Relaxed structures from a DFT study of an O vacancy near the interface of amorphous HfO2 on amorphous In3GaZn2O8

They can include metastable forms and reference structures, such as a clean host or a free molecule. Learned potentials proposed many of the starting structures, and made any amorphous part.

A periodic cell (Ga10Hf40In30O159Zn20, charge +1, net moment 1 μB), relaxed in r2SCAN:
259
Lattice="11 0 0 0 11 0 0 0 26.6804" pbc="T T T"
O 4.344 5.747 0.331
In 1.723 9.262 0.267
O 5.066 0.019 0.508
Ga 0.84 4.093 0.746
O 3.472 8.264 0.726
In 9.627 1.845 0.942
O 10.514 5.405 0.92
Zn 5.054 1.884 1.074
O 0.402 7.797 1.133
O 7.003 5.307 1.427
Zn 6.903 7.396 1.417
O 7.421 9.658 1.472
O 8.851 7.343 1.567
In 9.614 9.381 1.799
O 0.572 2.621 1.903
In 4.864 9.511 1.949
O 0.699 10.223 1.909
In 1.877 0.971 1.989
O 1.939 5.05 2.004
In 3.66 6.509 2.117
Zn 7.226 0.429 2.255
In 8.879 5.282 2.348
O 3.563 2.186 2.413
Zn 5.91 4.121 2.435
Ga 0.732 6.462 2.41
O 9.241 0.408 2.455
O 6.413 2.276 2.501
O 9.141 3.214 2.764
O 5.394 7.616 2.761
O 3.138 10.429 2.926
Zn 3.023 3.808 3.33
O 2.118 7.34 3.306
O 4.603 5.023 3.474
O 5.794 10.711 3.521
O 10.513 5.923 3.681
In 1.55 9.257 3.689
Zn 4.27 0.883 3.795
Zn 7.737 2.461 3.945
O 10.27 9.084 3.914
In 10.994 3.423 3.97
O 0.711 1.316 4.239
O 7.895 5.626 4.258
In 9.97 0.15 4.473
In 5.791 6.568 4.648
In 9.267 7.375 4.729
O 1.852 3.948 4.844
O 8.018 0.698 4.895
O 7.301 8.074 4.925
In 6.659 9.938 5.283
O 3.539 1.41 5.457
O 7.059 3.111 5.675
O 9.805 3.708 5.651
O 3.867 6.918 5.682
O 1.883 9.324 5.747
Ga 8.093 4.67 5.88
In 1.574 1.221 6.191
In 2.61 5.301 6.235
O 4.772 9.748 6.32
O 6.313 5.496 6.378
O 10.691 0.074 6.483
Ga 3.393 8.495 6.49
O 9.905 7.931 6.655
Ga 4.296 0.464 6.848
In 7.647 1.415 6.882
Zn 5.489 3.598 6.858
Zn 0.328 9.202 6.907
O 7.501 10.352 7.175
O 5.603 1.599 7.436
O 3.826 4.255 7.524
O 8.832 5.341 7.499
O 1.003 5.62 7.526
In 10.603 4.006 7.626
O 2.799 0.362 7.892
O 0.869 2.285 7.912
O 9.084 2.315 8.032
Ga 9.064 7.086 8.015
Zn 6.235 6.093 8.15
O 2.926 8.112 8.248
In 10.357 0.625 8.513
O 7.427 7.564 8.781
O 0.609 9.832 8.778
O 6.34 4.131 8.896
Zn 1.615 6.748 8.96
In 7.081 9.708 9.077
Zn 2.143 1.909 9.346
Zn 5.431 1.277 9.421
In 2.798 9.827 9.472
In 4.283 4.41 9.587
O 10.11 7.183 9.598
O 5.06 10.328 9.649
O 7.31 1.123 9.697
In 8.021 3.249 9.657
O 9.11 9.983 9.726
O 10.031 4.169 9.767
O 5.146 6.431 9.803
O 3.995 2.386 9.905
Ga 10.694 8.945 10.13
O 2.602 5.574 10.262
O 10.428 1.173 10.509
O 1.399 8.015 10.644
O 2.301 0.399 10.733
Ga 9.891 5.739 10.725
In 6.805 7.035 10.945
O 1.644 2.887 11.201
In 3.644 7.165 11.152
In 8.547 0.557 11.259
O 6.832 9.079 11.258
O 8.184 5.632 11.417
In 10.606 2.972 11.641
O 3.613 9.145 11.595
Ga 5.243 10.075 11.624
O 8.472 2.774 11.704
Zn 0.767 0.341 11.851
In 3.568 1.843 11.94
O 10.702 9.574 11.98
O 4.066 4.014 12.097
In 2.046 4.693 12.148
O 5.465 0.867 12.247
O 10.913 5.201 12.154
O 5.324 6.736 12.547
In 1.291 8.298 12.773
Zn 8.04 4.264 12.905
O 10.773 1.413 13.149
O 8.106 10.788 13.094
O 2.52 6.549 13.17
In 9.053 8.887 13.178
Ga 4.964 5.062 13.276
O 2.573 0.93 13.557
O 10.585 7.458 13.725
O 5.238 9.833 13.686
O 6.401 4.096 13.811
O 1.162 3.852 13.959
O 7.706 7.651 14.014
Zn 5.842 8.003 14.001
Hf 6.326 0.446 14.271
Zn 3.374 10.313 14.33
O 9.233 4.51 14.399
Hf 10.957 5.557 14.363
O 2.206 8.735 14.629
Zn 9.726 0.684 14.726
Hf 1.151 1.947 14.717
O 4.278 5.279 14.996
O 5.157 1.94 15.1
Hf 3.108 6.984 15.352
O 0.438 10.88 15.366
O 8.029 0.39 15.458
Zn 8.266 6.723 15.577
O 10.404 2.359 15.681
O 4.87 7.966 15.674
Hf 5.791 3.9 15.794
O 1.451 5.9 15.798
O 2.429 2.355 16.225
O 9.977 5.956 16.214
O 5.776 10.759 16.176
O 3.07 10.706 16.268
O 7.46 2.803 16.375
Hf 9.249 3.84 16.431
O 6.912 5.471 16.371
Hf 1.339 9.721 16.705
Hf 4.296 1.191 16.86
O 7.632 7.969 17.024
O 2.451 7.824 17.241
Hf 5.792 8.941 17.207
O 4.608 3.413 17.347
Hf 7.773 0.938 17.368
O 10.768 8.287 17.373
O 0.13 4.119 17.565
Hf 0.625 6.414 17.646
O 9.467 10.706 17.686
Hf 2.018 3.325 17.909
O 9.226 2.11 18.248
O 8.623 4.674 18.189
O 5.917 1.282 18.317
Hf 7.066 6.029 18.347
Hf 9.024 8.824 18.348
O 5.295 7.402 18.43
O 4.468 9.919 18.519
O 7.201 10.038 18.519
O 1.272 10.68 18.478
O 3.34 1.875 18.677
O 2.17 5.198 18.698
O 0.879 2.158 19.119
Hf 10.475 0.585 19.247
O 5.968 4.816 19.323
Hf 10.047 3.703 19.433
Hf 3.611 8.168 19.412
Hf 5.22 3.005 19.452
O 10.673 5.892 19.487
O 8.327 7.204 19.486
O 1.5 7.742 19.741
O 10.003 9.492 20.004
Hf 5.883 10.711 20.046
Hf 2.487 0.688 20.111
O 6.821 2.445 20.494
Hf 1.525 5.796 20.639
O 4.506 1.052 20.731
O 9.811 1.969 20.706
O 8.695 4.525 20.709
O 3.626 6.572 20.651
O 2.708 9.73 20.751
O 5.062 9.039 20.905
O 0.619 0.201 21.012
O 0.474 4.015 21.032
O 4.275 3.701 21.138
Hf 9.289 6.364 21.143
Hf 0.694 9.085 21.202
O 7.318 10.661 21.385
O 2.285 1.944 21.723
O 0.101 6.994 21.869
Hf 7.493 3.486 21.988
Hf 0.298 2.163 22.095
O 8.026 7.626 22.088
Hf 4.396 5.503 22.226
O 6.411 5.206 22.381
O 2.254 5.647 22.532
Hf 3.895 9.146 22.613
Hf 4.145 2.163 22.659
Hf 8.206 9.538 22.67
O 1.958 8.572 22.829
O 10.222 9.406 22.799
O 4.188 0.046 23.115
O 8.864 5.378 23.069
O 6.189 2.367 23.242
O 8.907 2.619 23.267
O 4.798 7.376 23.271
O 4.033 4.063 23.626
O 0.598 0.688 23.724
O 0.442 3.27 23.814
Hf 7.262 6.593 23.802
Hf 1.352 6.87 23.834
O 7.274 8.654 24.264
O 8.618 10.929 24.251
Hf 9.725 4.218 24.542
O 3.215 1.85 24.562
Hf 7.524 1.711 24.675
Hf 10.51 10.256 24.696
O 6.134 0.195 24.915
O 10.934 5.914 24.908
O 3.746 9.207 24.858
O 5.759 5.802 24.998
O 2.806 6.308 25.051
O 0.587 8.508 25.244
Hf 4.126 0.131 25.265
Hf 1.174 1.905 25.271
O 8.043 3.517 25.479
O 8.411 6.263 25.485
Hf 3.864 4.318 25.6
Hf 4.487 7.386 25.597
Hf 7.285 9.9 26.076
O 10.845 0.577 26.2
O 10.6 3.138 26.192
O 9.29 9.155 26.212
O 5.302 3.152 26.345
O 2.172 3.519 26.285
Zn 6.768 4.694 26.303
Hf 10.032 7.121 26.355
O 2.383 0.32 26.507
O 7.927 0.972 26.636
O 6.04 8.301 26.556

A periodic cell (Ga10Hf40In30O159Zn20), relaxed in r2SCAN:
259
Lattice="11 0 0 0 11 0 0 0 26.6804" pbc="T T T"
O 4.347 5.757 0.33
In 1.722 9.262 0.256
O 5.059 0.033 0.515
Ga 0.844 4.094 0.746
O 3.469 8.269 0.727
In 9.633 1.847 0.942
O 10.52 5.41 0.93
Zn 5.054 1.894 1.081
O 0.398 7.805 1.132
O 7.012 5.313 1.426
Zn 6.902 7.4 1.417
O 7.423 9.664 1.469
O 8.85 7.346 1.571
In 9.61 9.385 1.797
O 0.58 2.623 1.911
In 4.865 9.512 1.94
O 0.694 10.231 1.901
In 1.886 0.971 1.97
O 1.944 5.055 1.999
In 3.662 6.515 2.117
Zn 7.223 0.443 2.236
O 3.564 2.187 2.42
Zn 5.914 4.129 2.425
In 8.882 5.286 2.358
Ga 0.729 6.463 2.404
O 9.238 0.413 2.46
O 6.425 2.289 2.5
O 9.147 3.218 2.773
O 5.393 7.619 2.764
O 3.131 10.428 2.918
Zn 3.029 3.814 3.33
O 2.113 7.348 3.293
O 4.61 5.026 3.469
O 5.79 10.724 3.505
O 10.509 5.942 3.681
In 1.536 9.261 3.675
Zn 4.253 0.871 3.81
O 10.259 9.088 3.91
Zn 7.735 2.471 3.962
In -0.001 3.413 3.983
O 0.692 1.31 4.254
O 7.894 5.625 4.268
In 9.949 0.149 4.484
In 5.792 6.568 4.664
In 9.261 7.375 4.737
O 1.851 3.984 4.826
O 8.002 0.707 4.906
O 7.301 8.091 4.881
In 6.646 9.946 5.27
O 3.513 1.395 5.46
O 9.802 3.706 5.647
O 3.851 6.919 5.645
O 7.057 3.117 5.689
O 1.863 9.322 5.726
Ga 8.087 4.675 5.9
In 1.552 1.157 6.204
In 2.615 5.299 6.253
O 4.75 9.753 6.27
O 6.327 5.527 6.406
O 10.661 0.038 6.484
Ga 3.384 8.495 6.466
O 9.903 7.908 6.655
Ga 4.277 0.454 6.863
In 7.615 1.405 6.913
Zn 5.501 3.605 6.895
Zn 0.327 9.173 6.918
O 7.46 10.337 7.165
O 5.576 1.595 7.429
O 3.844 4.288 7.537
O 8.848 5.339 7.497
O 1 5.608 7.526
In 10.596 3.985 7.635
O 2.757 0.318 7.861
O 0.852 2.26 7.891
O 9.079 2.288 8.024
Ga 9.069 7.083 8.04
Zn 6.288 6.066 8.222
O 2.928 8.1 8.207
In 10.318 0.577 8.525
O 7.443 7.561 8.782
O 0.581 9.792 8.773
O 6.357 4.07 8.86
Zn 1.623 6.732 8.967
In 7.023 9.677 9.067
Zn 2.113 1.903 9.333
Zn 5.421 1.282 9.453
In 2.76 9.796 9.476
In 4.32 4.406 9.62
O 10.093 7.148 9.632
O 4.983 10.352 9.589
O 7.302 1.095 9.68
In 8.029 3.216 9.69
O 10.043 4.124 9.745
O 9.089 9.95 9.682
O 3.965 2.391 9.866
O 5.244 6.382 9.893
O 2.642 5.576 10.242
Ga 10.676 8.917 10.165
O 10.403 1.132 10.512
O 1.426 7.971 10.58
O 2.258 0.401 10.698
Ga 9.876 5.68 10.729
In 6.89 7.064 11.126
O 6.697 9.089 11.143
O 1.635 2.901 11.168
In 3.702 7.155 11.159
In 8.542 0.455 11.258
O 8.134 5.486 11.311
O 3.568 9.143 11.574
Ga 5.182 10.1 11.609
O 8.474 2.726 11.71
In 10.604 2.909 11.662
Zn 0.749 0.264 11.865
In 3.483 1.855 11.914
O 10.761 9.536 11.958
O 4.065 4.024 12.076
In 2.037 4.713 12.116
O 10.883 5.096 12.145
O 5.338 0.895 12.197
O 5.323 6.749 12.593
In 1.303 8.264 12.736
Zn 8.025 4.201 12.907
O 7.805 10.845 12.992
O 2.59 6.554 13.129
O 10.793 1.372 13.169
Ga 4.949 5.065 13.279
O 2.552 0.91 13.552
O 10.716 7.289 13.672
O 5.202 9.84 13.671
O 6.38 4.087 13.823
O 7.761 7.538 13.806
O 1.226 3.851 13.941
In 9.289 9.036 13.897
Zn 5.949 8.06 14.006
Hf 6.311 0.484 14.19
Zn 3.363 10.307 14.315
O 9.168 4.535 14.42
Hf 10.973 5.482 14.383
O 2.194 8.727 14.635
Hf 1.151 1.944 14.727
Zn 9.799 0.489 14.759
O 4.266 5.279 15.001
O 5.136 1.972 15.129
Hf 3.133 6.997 15.341
O 8.017 0.637 15.381
O 0.59 0.005 15.517
Zn 8.223 6.649 15.453
O 10.407 2.401 15.653
O 4.907 7.971 15.655
Hf 5.76 3.91 15.807
O 1.49 5.895 15.81
O 2.454 2.331 16.233
O 9.984 5.943 16.223
O 5.867 10.779 16.19
O 3.172 10.646 16.287
Hf 9.241 3.83 16.433
O 6.889 5.497 16.369
O 7.414 2.877 16.48
Hf 1.413 9.711 16.734
Hf 4.317 1.183 16.857
O 7.652 7.975 16.97
Hf 5.814 8.952 17.185
Hf 7.758 0.947 17.314
O 2.524 7.814 17.272
O 4.567 3.457 17.38
O 10.82 8.286 17.368
O 0.154 4.121 17.576
Hf 0.629 6.389 17.623
O 9.468 10.714 17.637
Hf 2.058 3.322 17.9
O 9.248 2.112 18.227
O 8.643 4.69 18.206
O 5.92 1.29 18.325
Hf 7.082 6.038 18.327
Hf 9.044 8.826 18.29
O 5.324 7.41 18.431
O 4.492 9.916 18.535
O 7.221 10.031 18.522
O 1.311 10.66 18.51
O 3.359 1.869 18.686
O 2.18 5.199 18.71
O 0.901 2.148 19.11
Hf 10.485 0.588 19.213
O 5.999 4.823 19.33
Hf 5.233 3.016 19.442
Hf 10.06 3.7 19.417
Hf 3.629 8.16 19.384
O 10.687 5.894 19.494
O 8.351 7.223 19.462
O 1.514 7.746 19.757
O 10.021 9.502 19.965
Hf 5.903 10.715 20.033
Hf 2.501 0.685 20.109
O 6.832 2.45 20.498
Hf 1.533 5.799 20.626
O 4.522 1.052 20.742
O 9.821 1.961 20.689
O 8.725 4.523 20.727
O 3.641 6.576 20.65
O 2.727 9.728 20.759
O 5.088 9.047 20.918
O 0.626 0.206 21.008
O 0.491 4.006 21.03
O 4.287 3.704 21.138
Hf 9.296 6.374 21.116
Hf 0.702 9.094 21.18
O 7.331 10.678 21.391
O 2.297 1.943 21.728
O 0.098 6.997 21.875
Hf 7.498 3.493 21.98
Hf 0.307 2.162 22.072
O 8.026 7.628 22.081
Hf 4.4 5.506 22.218
O 6.416 5.212 22.381
O 2.261 5.65 22.529
Hf 4.153 2.162 22.65
Hf 3.901 9.151 22.595
Hf 8.205 9.539 22.662
O 1.958 8.576 22.827
O 10.22 9.416 22.789
O 4.195 0.047 23.122
O 8.868 5.387 23.079
O 6.196 2.373 23.252
O 8.91 2.62 23.265
O 4.795 7.379 23.278
O 4.038 4.066 23.626
O 0.608 0.685 23.722
O 0.441 3.265 23.811
Hf 7.269 6.595 23.794
Hf 1.352 6.875 23.817
O 7.276 8.655 24.266
O 8.617 10.928 24.256
Hf 9.731 4.219 24.532
O 3.219 1.852 24.565
Hf 7.53 1.715 24.67
Hf 10.514 10.259 24.683
O 6.138 0.199 24.923
O 10.937 5.917 24.91
O 3.74 9.213 24.865
O 5.764 5.807 24.998
O 2.804 6.313 25.051
O 0.585 8.511 25.24
Hf 4.129 0.134 25.262
Hf 1.176 1.91 25.261
O 8.053 3.518 25.482
O 8.408 6.273 25.494
Hf 3.866 4.326 25.596
Hf 4.487 7.392 25.586
Hf 7.292 9.9 26.07
O 10.844 0.584 26.194
O 10.607 3.146 26.198
O 9.294 9.158 26.214
O 2.178 3.52 26.287
Zn 6.779 4.704 26.297
O 5.304 3.168 26.359
Hf 10.033 7.122 26.352
O 2.382 0.322 26.509
O 7.929 0.976 26.644
O 6.034 8.312 26.562

A periodic cell (Ga10Hf40In30O159Zn20, charge +2), relaxed in HSE06:
259
Lattice="11 0 0 0 11 0 0 0 26.6804" pbc="T T T"
O 4.361 5.796 0.333
In 1.729 9.247 0.267
O 5.03 0.058 0.54
O 3.496 8.306 0.734
Ga 0.848 4.08 0.764
O 10.534 5.41 0.949
In 9.672 1.829 0.959
Zn 5.076 1.91 1.103
O 0.443 7.793 1.144
O 7.053 5.348 1.447
Zn 6.932 7.441 1.415
O 7.434 9.693 1.469
O 8.886 7.383 1.59
In 9.62 9.419 1.81
In 1.931 0.959 1.886
O 0.609 2.593 1.926
O 0.707 10.232 1.914
O 1.964 5.065 1.991
In 4.865 9.549 1.965
In 3.685 6.549 2.107
Zn 7.229 0.456 2.276
O 3.563 2.19 2.431
Zn 5.917 4.16 2.395
In 8.915 5.312 2.379
Ga 0.769 6.467 2.418
O 9.245 0.427 2.489
O 6.453 2.325 2.52
O 9.194 3.262 2.841
O 5.404 7.655 2.763
O 3.11 10.436 2.946
Zn 3.037 3.841 3.302
O 2.159 7.353 3.323
O 4.629 5.074 3.467
O 5.774 10.754 3.542
O 10.534 5.996 3.687
In 1.536 9.256 3.69
Zn 4.213 0.889 3.831
O 10.28 9.137 3.945
Zn 7.743 2.511 3.992
In 0.003 3.464 4.039
O 7.955 5.676 4.305
O 0.567 1.406 4.398
In 9.918 0.164 4.539
In 5.881 6.591 4.604
In 9.276 7.423 4.723
O 1.885 4.063 4.824
O 7.321 8.165 4.848
O 8.008 0.763 4.949
In 6.633 9.993 5.305
O 3.41 1.409 5.461
O 7.13 3.17 5.749
O 9.868 3.871 5.728
O 1.786 9.201 5.768
O 4.03 6.962 5.9
Ga 8.127 4.731 5.961
In 2.663 5.334 6.235
In 1.479 1.189 6.264
O 4.713 9.809 6.303
O 6.379 5.596 6.381
Ga 3.349 8.56 6.52
O 10.641 0.001 6.592
O 9.805 7.832 6.705
Ga 4.23 0.517 6.842
In 7.624 1.479 6.98
Zn 5.617 3.699 6.999
Zn 0.24 9.117 6.99
O 7.445 10.427 7.161
O 5.541 1.639 7.369
O 1.088 5.638 7.53
O 4.034 4.638 7.603
In 10.658 4.07 7.667
O 8.75 5.286 7.682
O 2.705 0.329 7.839
Zn 5.486 6.533 7.798
O 0.839 2.304 7.938
Ga 8.701 7.114 7.965
O 9.073 2.349 8.149
O 2.984 8.119 8.305
O 7.03 7.749 8.42
In 10.263 0.575 8.588
O 0.571 9.644 8.905
O 6.295 3.706 9.003
Zn 1.711 6.712 8.998
In 6.941 9.823 9.064
Zn 5.495 1.502 9.402
Zn 2.046 1.938 9.407
In 2.759 9.902 9.421
O 7.239 0.897 9.669
In 8.188 3.653 9.657
In 4.395 4.385 9.689
O 9.05 10.047 9.721
O 4.865 10.439 9.672
O 10.257 4.337 9.775
O 5.316 6.324 9.788
O 9.267 7.343 9.774
O 3.903 2.401 9.86
Ga 10.439 8.86 10.179
O 2.771 5.67 10.301
O 10.433 1.155 10.55
O 0.607 7.31 10.64
In 7.091 7.036 10.685
O 2.266 0.418 10.755
Ga 10.131 5.941 10.762
O 6.567 8.977 11.075
O 1.662 2.926 11.237
In 3.998 7.101 11.219
In 8.477 0.6 11.26
O 8.264 5.47 11.284
O 3.278 8.976 11.44
Ga 5.1 10.076 11.547
O 8.506 2.777 11.594
In 10.62 2.98 11.61
Zn 0.725 0.301 11.876
In 3.556 1.847 11.903
O 10.828 9.518 11.992
O 4.127 4.023 12.056
In 2.092 4.753 12.085
O 5.412 0.851 12.24
O 10.923 5.084 12.232
O 5.591 6.658 12.533
In 1.384 8.175 12.607
Zn 8.099 4.233 12.883
O 2.703 6.546 13.092
O 8.13 10.79 13.1
O 10.836 1.464 13.203
Ga 5.066 5.024 13.261
O 5.143 9.744 13.497
O 2.603 0.959 13.561
O 10.744 7.368 13.696
O 6.47 4.024 13.811
In 9.519 9.135 13.769
Zn 6.036 8.027 13.924
O 1.348 3.943 13.964
O 7.929 7.9 14.142
Hf 6.285 0.364 14.214
Zn 3.35 10.272 14.329
O 9.308 4.363 14.407
Hf 10.978 5.524 14.371
O 2.227 8.681 14.531
Hf 1.271 2.127 14.615
Zn 9.695 0.787 14.78
O 4.322 5.227 14.951
O 5.213 1.899 15.103
O 10.806 10.126 15.161
Hf 3.142 6.962 15.274
O 7.93 0.41 15.491
Zn 8.263 6.727 15.6
O 4.923 7.894 15.58
O 10.578 2.257 15.741
Hf 5.821 3.864 15.785
O 1.486 5.878 15.782
O 5.534 10.605 16.001
O 2.483 2.422 16.198
O 9.986 5.906 16.193
O 2.775 10.808 16.17
O 7.511 2.811 16.406
O 6.925 5.452 16.356
Hf 9.314 3.787 16.454
Hf 1.2 9.579 16.635
Hf 4.228 1.15 16.794
O 2.35 7.863 17.139
O 7.606 7.909 17.084
Hf 5.762 8.883 17.162
O 4.634 3.364 17.334
Hf 7.782 0.966 17.395
O 10.69 8.199 17.442
O 0.16 4.109 17.571
Hf 0.619 6.365 17.627
O 9.42 10.691 17.729
Hf 2.043 3.315 17.91
O 5.896 1.228 18.246
O 9.287 2.119 18.213
O 8.661 4.669 18.174
Hf 7.081 5.992 18.336
O 5.24 7.364 18.385
Hf 8.975 8.803 18.397
O 1.187 10.621 18.403
O 4.431 9.887 18.461
O 7.146 10.014 18.459
O 3.341 1.834 18.635
O 2.181 5.188 18.689
O 0.912 2.13 19.118
Hf 10.49 0.562 19.229
O 5.984 4.762 19.293
Hf 5.227 2.956 19.422
Hf 10.073 3.696 19.45
Hf 3.63 8.155 19.438
O 10.694 5.869 19.502
O 8.31 7.168 19.513
O 1.536 7.727 19.748
O 9.989 9.468 20.033
Hf 5.861 10.677 20
Hf 2.48 0.675 20.084
O 6.839 2.389 20.444
Hf 1.547 5.792 20.639
O 4.502 1.03 20.693
O 9.833 1.964 20.695
O 8.711 4.505 20.718
O 3.641 6.534 20.655
O 2.702 9.731 20.747
O 5.034 9.009 20.867
O 0.626 0.187 20.99
O 0.505 3.997 21.027
O 4.332 3.673 21.146
Hf 9.305 6.347 21.151
Hf 0.701 9.071 21.196
O 7.296 10.592 21.336
O 2.303 1.919 21.705
O 0.125 6.986 21.868
Hf 7.474 3.453 21.951
Hf 0.319 2.151 22.079
O 8.051 7.621 22.096
Hf 4.416 5.485 22.238
O 6.438 5.196 22.386
O 2.272 5.636 22.538
Hf 3.899 9.142 22.614
Hf 4.156 2.145 22.652
Hf 8.224 9.534 22.653
O 1.97 8.565 22.828
O 10.238 9.403 22.807
O 4.227 0.038 23.114
O 8.9 5.399 23.073
O 6.202 2.34 23.228
O 8.888 2.636 23.256
O 4.809 7.381 23.259
O 4.055 4.045 23.64
O 0.604 0.69 23.715
O 0.426 3.258 23.81
Hf 7.295 6.592 23.8
Hf 1.369 6.863 23.831
O 8.63 10.927 24.243
O 7.311 8.655 24.26
Hf 9.726 4.233 24.545
O 3.219 1.825 24.559
Hf 7.549 1.719 24.669
Hf 10.527 10.258 24.691
O 3.761 9.211 24.845
O 10.961 5.915 24.928
O 6.152 0.211 24.955
O 5.78 5.826 25
O 2.837 6.316 25.047
Hf 1.177 1.923 25.249
Hf 4.144 0.128 25.267
O 0.605 8.511 25.252
O 8.043 3.528 25.468
O 8.447 6.259 25.491
Hf 3.864 4.357 25.609
Hf 4.517 7.409 25.594
Hf 7.331 9.91 26.069
O 10.867 0.592 26.189
O 10.606 3.147 26.212
O 9.326 9.166 26.229
O 2.179 3.522 26.284
Zn 6.796 4.726 26.313
O 5.291 3.231 26.424
Hf 10.06 7.122 26.376
O 2.388 0.294 26.502
O 6.066 8.331 26.548
O 7.977 0.987 26.632
